Relaxed structures from a DFT study of the Frank partial of interstitial type in GaSb (F-43m)

They can include metastable forms and reference structures, such as a clean host or a free molecule. Learned potentials proposed many of the starting structures, and made any amorphous part.

A clean dipole's atoms and cell (156 Ga and 156 Sb atoms), relaxed in r2SCAN:
312
Lattice="22.5738 -22.9482 -0.0465 22.7873 22.9482 -0.1973 0 0 8.6746" pbc="T T T"
Ga 29.472 7.628 -0.169
Sb 29.484 10.33 -0.19
Ga 24.37 11.012 -0.158
Sb 26.592 -14.623 -0.087
Ga 29.171 -14.008 -0.089
Sb 29.192 -11.364 -0.083
Sb 21.624 -11.011 -0.075
Ga 31.779 -10.784 -0.09
Ga 24.159 -10.168 -0.077
Sb 31.768 -8.101 -0.077
Sb 16.572 -7.642 -0.059
Sb 24.201 -7.517 -0.068
Ga 34.331 -7.476 -0.068
Ga 26.772 -6.751 -0.068
Ga 19.086 -6.644 -0.063
Sb 26.837 -4.074 -0.053
Sb 19.131 -3.965 -0.058
Ga 14.011 -3.139 -0.053
Ga 21.695 -3.083 -0.057
Sb 21.805 -0.413 -0.051
Sb 14.135 -0.335 -0.052
Sb 10.68 0.163 -0.05
Ga 16.674 0.524 -0.057
Ga 8.57 1.8 -0.05
Sb 24.387 3.097 -0.082
Sb 32.131 3.142 -0.11
Sb 16.631 3.255 -0.063
Ga 26.953 3.965 -0.096
Ga 19.202 4.059 -0.075
Ga 11.653 4.706 -0.055
Sb 19.251 6.739 -0.091
Sb 26.955 6.651 -0.134
Sb 11.657 7.405 -0.053
Ga 21.816 7.515 -0.111
Ga 14.226 8.039 -0.063
Sb 21.838 10.171 -0.133
Sb 14.216 10.722 -0.059
Ga 16.791 11.334 -0.106
Sb 16.793 13.981 -0.128
Sb 34.335 -4.782 -0.007
Sb 11.652 -4.697 -0.047
Ga 29.417 -3.293 -0.045
Sb 29.477 -0.57 0.025
Ga 24.359 0.424 -0.036
Sb 9.012 4.381 -0.049
Ga 32.052 0.292 0.143
Ga 35.912 1.575 1.439
Ga 38.527 -1.253 1.813
Sb 38.504 1.322 1.768
Ga 43.116 2.239 1.838
Sb 40.92 -2.19 1.865
Sb 35.782 4.166 1.871
Ga 38.133 5.447 1.871
Ga 33.125 8.152 1.911
Sb 33.194 10.833 1.93
Ga 30.622 14.892 1.938
Ga 23.05 21.635 1.922
Sb 38.167 -5.369 1.961
Ga 30.808 4.033 2.049
Sb 30.774 6.786 2
Ga 25.654 7.505 2.035
Sb 25.665 10.172 2.01
Ga 20.581 11.073 2.036
Ga 28.173 11.128 1.98
Sb 20.592 13.713 2.012
Sb 28.174 13.791 1.966
Ga 23.109 14.537 1.989
Ga 15.575 14.95 2.045
Sb 23.088 17.174 1.967
Ga 18.171 18.15 1.985
Ga 25.563 18.069 1.952
Sb 22.76 -21.632 2.059
Sb 20.347 -18.067 2.069
Ga 22.826 -17.171 2.074
Sb 30.397 -14.972 2.076
Sb 15.346 -14.877 2.091
Sb 22.844 -14.54 2.084
Ga 17.8 -13.787 2.088
Ga 25.365 -13.716 2.083
Sb 33.001 -11.813 2.076
Sb 17.829 -11.129 2.1
Sb 25.402 -11.081 2.09
Ga 12.792 -10.801 2.113
Ga 27.972 -10.386 2.088
Ga 20.338 -10.166 2.096
Sb 35.555 -8.514 2.088
Sb 12.874 -8.119 2.122
Sb 28.002 -7.722 2.099
Sb 20.377 -7.504 2.104
Ga 30.577 -7.041 2.097
Ga 15.267 -6.806 2.108
Ga 22.925 -6.632 2.102
Sb 7.81 -5.428 2.131
Sb 30.621 -4.333 2.119
Ga 10.207 -4.224 2.107
Sb 15.295 -4.073 2.108
Sb 22.986 -3.969 2.111
Ga 25.563 -3.151 2.117
Ga 17.837 -3.074 2.111
Sb 2.695 -2.231 2.123
Sb 9.905 -1.588 2.142
Ga 7.341 -1.26 2.13
Sb 25.644 -0.474 2.138
Sb 17.983 -0.378 2.098
Ga 20.521 0.48 2.107
Sb 7.255 1.296 2.135
Ga 4.863 2.237 2.122
Sb 28.259 3.08 2.077
Sb 20.506 3.158 2.093
Sb 12.806 3.569 2.115
Ga 23.08 3.975 2.083
Ga 15.385 4.278 2.104
Sb 5.178 4.824 2.122
Ga 7.787 5.347 2.115
Sb 23.108 6.641 2.058
Sb 15.433 6.989 2.103
Ga 18.001 7.694 2.078
Ga 10.436 8.454 2.117
Sb 18.019 10.361 2.062
Ga 12.997 11.754 2.115
Ga 33.192 -3.636 2.192
Ga 28.207 0.378 2.175
Ga 12.862 0.765 2.199
Sb 33.194 -0.878 2.373
Ga 35.388 0.224 3.494
Sb 37.134 -1.792 3.971
Ga 42.058 -1.298 4.037
Sb 41.994 1.317 4.016
Ga 39.556 2.209 3.974
Sb 39.469 4.802 4.041
Ga 36.936 -4.401 4.121
Ga 34.394 4.739 4.067
Sb 34.427 7.434 4.069
Sb 29.484 10.33 4.148
Ga 31.897 11.568 4.104
Ga 26.859 14.565 4.135
Sb 26.806 17.196 4.12
Ga 21.87 18.077 4.135
Sb 21.909 20.725 4.095
Ga 23.908 -20.713 4.224
Sb 24.036 -18.075 4.241
Ga 19.133 -17.184 4.241
Ga 26.537 -17.233 4.244
Ga 29.173 -14.013 4.248
Ga 31.779 -10.784 4.248
Sb 32.13 3.141 4.221
Ga 26.953 3.963 4.243
Sb 26.955 6.65 4.204
Sb 19.253 6.742 4.246
Ga 21.818 7.516 4.226
Ga 29.471 7.628 4.169
Sb 21.838 10.172 4.204
Ga 24.371 11.012 4.179
Ga 16.794 11.335 4.233
Sb 24.365 13.66 4.157
Sb 16.795 13.981 4.212
Ga 19.361 14.622 4.182
Sb 19.372 17.241 4.156
Sb 19.105 -14.564 4.255
Sb 26.592 -14.622 4.25
Ga 14.021 -14.198 4.262
Ga 21.603 -13.655 4.254
Sb 14.095 -11.531 4.277
Sb 29.194 -11.367 4.254
Sb 21.623 -11.013 4.263
Ga 16.524 -10.327 4.271
Ga 24.158 -10.17 4.261
Sb 9.176 -8.712 4.302
Sb 31.77 -8.101 4.26
Sb 16.569 -7.635 4.278
Sb 24.2 -7.519 4.27
Ga 34.333 -7.477 4.271
Ga 11.571 -7.377 4.29
Ga 26.77 -6.752 4.27
Ga 19.085 -6.642 4.274
Ga 6.464 -4.782 4.303
Sb 34.34 -4.783 4.33
Sb 11.626 -4.676 4.291
Sb 26.834 -4.075 4.286
Sb 19.13 -3.964 4.279
Ga 29.414 -3.293 4.294
Ga 14.027 -3.17 4.285
Ga 21.694 -3.08 4.279
Sb 6.257 -2.185 4.291
Ga 3.82 -1.308 4.291
Sb 14.279 -0.385 4.284
Sb 21.795 -0.41 4.284
Sb 10.801 0.282 4.288
Ga 24.357 0.423 4.297
Ga 16.763 0.541 4.28
Sb 3.746 1.304 4.282
Ga 8.618 1.834 4.29
Sb 24.386 3.097 4.255
Sb 16.637 3.263 4.274
Ga 19.207 4.064 4.262
Sb 9.014 4.416 4.289
Ga 11.658 4.721 4.283
Sb 11.661 7.416 4.284
Ga 14.231 8.044 4.274
Sb 14.218 10.725 4.278
Sb 29.449 -0.569 4.376
Ga 32.012 0.293 4.481
Ga 35.794 1.529 5.652
Sb 38.408 1.303 6.132
Sb 40.901 -2.189 6.202
Ga 38.496 -1.271 6.153
Sb 35.765 4.13 6.21
Ga 38.116 5.438 6.209
Ga 33.125 8.154 6.248
Sb 38.159 -5.364 6.295
Sb 30.776 6.783 6.337
Sb 25.665 10.172 6.347
Sb 33.194 10.834 6.267
Ga 28.173 11.129 6.318
Sb 20.593 13.712 6.35
Sb 28.173 13.792 6.304
Ga 23.11 14.536 6.326
Ga 30.622 14.892 6.276
Sb 23.09 17.173 6.303
Ga 18.164 18.15 6.323
Ga 25.566 18.068 6.289
Ga 23.058 21.634 6.261
Sb 22.785 -21.634 6.396
Ga 20.365 -20.704 6.368
Sb 20.356 -18.063 6.406
Ga 22.832 -17.167 6.411
Sb 30.396 -14.973 6.417
Sb 15.336 -14.883 6.429
Sb 22.849 -14.536 6.421
Ga 17.794 -13.792 6.425
Ga 25.369 -13.712 6.42
Sb 33 -11.814 6.414
Sb 17.826 -11.133 6.437
Sb 25.406 -11.076 6.428
Ga 12.793 -10.802 6.447
Ga 27.978 -10.38 6.424
Ga 20.336 -10.168 6.433
Sb 35.553 -8.517 6.426
Sb 28.011 -7.713 6.435
Sb 20.375 -7.506 6.441
Ga 30.589 -7.028 6.433
Ga 22.923 -6.633 6.439
Sb 22.983 -3.97 6.447
Ga 17.837 -3.073 6.449
Sb 9.901 -1.588 6.437
Ga 12.865 0.764 6.369
Sb 7.249 1.296 6.442
Ga 4.855 2.236 6.449
Sb 28.259 3.079 6.416
Sb 20.506 3.158 6.432
Sb 12.806 3.568 6.448
Ga 23.08 3.975 6.421
Ga 30.812 4.029 6.385
Ga 15.385 4.277 6.446
Sb 23.108 6.641 6.395
Sb 15.432 6.989 6.44
Ga 25.654 7.505 6.372
Ga 18.001 7.693 6.416
Sb 18.02 10.36 6.4
Ga 20.581 11.073 6.374
Ga 15.573 14.954 6.38
Sb 12.874 -8.119 6.453
Ga 15.267 -6.806 6.452
Sb 7.809 -5.428 6.474
Sb 30.641 -4.313 6.456
Ga 10.207 -4.222 6.477
Sb 15.295 -4.072 6.459
Ga 33.221 -3.607 6.524
Ga 25.56 -3.153 6.455
Sb 2.701 -2.233 6.464
Ga 7.338 -1.26 6.452
Sb 25.634 -0.476 6.478
Sb 17.984 -0.378 6.465
Ga 28.191 0.377 6.521
Ga 20.523 0.48 6.457
Sb 5.176 4.822 6.459
Ga 7.785 5.347 6.464
Ga 10.436 8.453 6.456
Ga 12.996 11.752 6.453
Sb 33.271 -0.828 6.682
Ga 35.453 0.288 7.951
Sb 37.133 -1.807 8.335
Sb 42.011 1.318 8.324
Ga 39.584 2.219 8.272
Ga 42.057 -1.296 8.366
Ga 34.391 4.735 8.405
Sb 39.473 4.809 8.368
Sb 34.425 7.431 8.405
Ga 31.897 11.567 8.442
Sb 21.907 20.724 8.427
Ga 36.935 -4.417 8.469
Sb 24.365 13.66 8.495
Ga 19.36 14.621 8.518
Ga 26.86 14.567 8.473
Sb 19.373 17.24 8.49
Sb 26.805 17.198 8.459
Ga 21.87 18.077 8.47
Ga 23.914 -20.715 8.572
Sb 24.035 -18.076 8.58
Ga 19.135 -17.179 8.575
Ga 26.536 -17.234 8.582
Sb 19.108 -14.559 8.591
Ga 14.018 -14.198 8.603
Ga 21.605 -13.652 8.59
Sb 14.092 -11.53 8.615
Ga 16.524 -10.332 8.608
Sb 9.176 -8.714 8.64
Ga 11.578 -7.394 8.627
Ga 6.46 -4.773 8.641
Sb 6.272 -2.174 8.63
Ga 3.83 -1.308 8.631
Sb 3.758 1.304 8.625
